Relaxed surfaces of Ag2HgSiO4 (Fmm2)

Miller indices refer to the conventional cell with roughly a = 6.8 Å, b = 6.8 Å, c = 10.5 Å. A slab's termination, or an adsorbate's site, needn't be the most stable one. Unless it was free, the lattice is the bulk crystal's, which may come from another functional.

A (010) slab with O added as an adsorbate (Ag6Hg3O13Si3), relaxed in RPBE with the first 17 atoms held:
25
Lattice="6.3753 0 0 -2.6717 5.7885 0 0 0 24.6546" pbc="T T F"
O 4.432 4.192 6.411
Ag 2.471 4.602 6.587
O 0.504 5.215 6.913
Si -0.729 4.227 7.505
O -0.222 2.638 7.672
Hg 4.397 1.281 7.767
O -1.214 4.856 8.983
Ag 0.918 1.452 9.368
Ag 2.77 4.346 9.368
O 3.31 1.961 9.753
Si 4.177 1.407 11.077
O -0.662 2.035 11.077
Hg -0.565 4.44 11.077
O 1.579 5.537 11.077
O 3.31 1.961 12.401
Ag 0.918 1.452 12.786
Ag 2.77 4.346 12.786
O -1.271 4.9 13.208
O -0.012 2.785 14.405
Hg 4.231 1.787 14.526
Si -0.39 4.368 14.516
O 0.912 5.358 14.759
Ag 2.433 4.255 15.711
O -1.261 4.571 15.972
O 4.251 3.404 16.304
